Relaxed crystal structures

KZr3Sb5 (P6/mmm), relaxed in r2SCAN:
{"group": "P6/mmm", "cell": {"a": 6.01, "c": 9.209}, "sites": [["K", "1a", 0, 0, 0], ["Zr", "3g", 0.5, 0, 0.5], ["Sb", "1b", 0, 0, 0.5], ["Sb", "4h", "1/3", "2/3", 0.2309]]}

Zr2BeSiSb2 (P-4m2), relaxed in r2SCAN:
{"group": "P-4m2", "cell": {"a": 3.763, "c": 8.625}, "sites": [["Be", "1a", 0, 0, 0], ["Si", "1b", 0.5, 0.5, 0], ["Zr", "2g", 0, 0.5, 0.2459], ["Sb", "2g", 0, 0.5, 0.6153]]}

MgZr2SiSb2 (P-4m2), relaxed in r2SCAN:
{"group": "P-4m2", "cell": {"a": 4.006, "c": 8.298}, "sites": [["Mg", "1a", 0, 0, 0], ["Si", "1b", 0.5, 0.5, 0], ["Zr", "2g", 0, 0.5, 0.273], ["Sb", "2g", 0, 0.5, 0.6481]]}

ZrSiSb (Cmcm), relaxed in r2SCAN:
{"group": "Cmcm", "cell": {"a": 4.01, "b": 14.801, "c": 4.182}, "sites": [["Zr", "4c", 0, 0.0942, 0.25], ["Sb", "4c", 0, 0.7519, 0.25], ["Si", "4c", 0, 0.4557, 0.25]]}
